Relaxed structures: P-6m2 WC(10-10) on I41/amd Mo2N(001)

9 cells of WC(10-10) on 4 of Mo2N(001), with [1-210] along [100]; the film is strained by +0.1% and −2.3% in the plane and +0.6% along its normal. The learned potential PET-MAD placed the film on the substrate, for up to three pairs of terminations. DFT then relaxed up to 6 Å on each side of the interface, with the rest of the substrate held and the rest of the film rigid, and the same atoms of each slab alone.

The strained slab of P-6m2 WC(10-10) alone (45 C and 45 W atoms), relaxed in r2SCAN+rVV10:
90
Lattice="8.5105 0 0 0 8.5105 0 0 0 24" pbc="T T F"
C 0.102 0.013 6.644
C 2.939 0.013 6.644
C 5.776 0.013 6.644
C 0.102 2.85 6.644
C 2.939 2.85 6.644
C 5.776 2.85 6.644
C 0.102 5.687 6.644
C 2.939 5.687 6.644
C 5.776 5.687 6.644
W 1.521 1.431 7.276
W 4.358 1.431 7.276
W 7.194 1.431 7.276
W 1.521 4.268 7.276
W 4.357 4.268 7.276
W 7.194 4.268 7.276
W 1.521 7.105 7.276
W 4.357 7.105 7.276
W 7.194 7.105 7.276
C 1.52 0.013 8.984
C 4.357 0.013 8.984
C 7.194 0.013 8.984
C 1.52 2.85 8.984
C 4.357 2.85 8.984
C 7.194 2.85 8.984
C 1.52 5.687 8.984
C 4.357 5.687 8.984
C 7.194 5.687 8.984
W 0.102 1.431 9.823
W 2.939 1.431 9.823
W 5.776 1.431 9.823
W 0.102 4.268 9.823
W 2.939 4.268 9.823
W 5.776 4.268 9.823
W 0.102 7.105 9.823
W 2.939 7.105 9.823
W 5.776 7.105 9.823
C 0.103 0.013 11.504
C 2.94 0.013 11.504
C 5.777 0.013 11.504
C 0.103 2.849 11.504
C 2.94 2.849 11.504
C 5.777 2.849 11.504
C 0.103 5.686 11.504
C 2.94 5.686 11.504
C 5.777 5.686 11.504
W 1.519 1.432 12.356
W 4.356 1.432 12.356
W 7.192 1.432 12.356
W 1.519 4.269 12.356
W 4.356 4.269 12.356
W 7.192 4.269 12.356
W 1.519 7.106 12.356
W 4.356 7.106 12.356
W 7.192 7.106 12.356
C 1.517 0.012 14.034
C 4.354 0.012 14.034
C 7.19 0.012 14.034
C 1.517 2.849 14.034
C 4.354 2.849 14.034
C 7.19 2.849 14.034
C 1.517 5.686 14.034
C 4.354 5.686 14.034
C 7.19 5.686 14.034
W 0.098 1.433 14.898
W 2.935 1.433 14.898
W 5.772 1.433 14.898
W 0.098 4.27 14.898
W 2.935 4.27 14.898
W 5.772 4.27 14.898
W 0.098 7.106 14.898
W 2.935 7.106 14.898
W 5.772 7.106 14.898
C 0.094 0.012 16.602
C 2.931 0.012 16.602
C 5.768 0.012 16.602
C 0.094 2.849 16.602
C 2.931 2.849 16.602
C 5.768 2.849 16.602
C 0.094 5.686 16.602
C 2.931 5.686 16.602
C 5.768 5.686 16.602
W 1.513 1.432 17.355
W 4.35 1.432 17.355
W 7.186 1.432 17.355
W 1.513 4.269 17.355
W 4.35 4.269 17.355
W 7.186 4.269 17.355
W 1.513 7.105 17.355
W 4.35 7.105 17.355
W 7.186 7.105 17.355
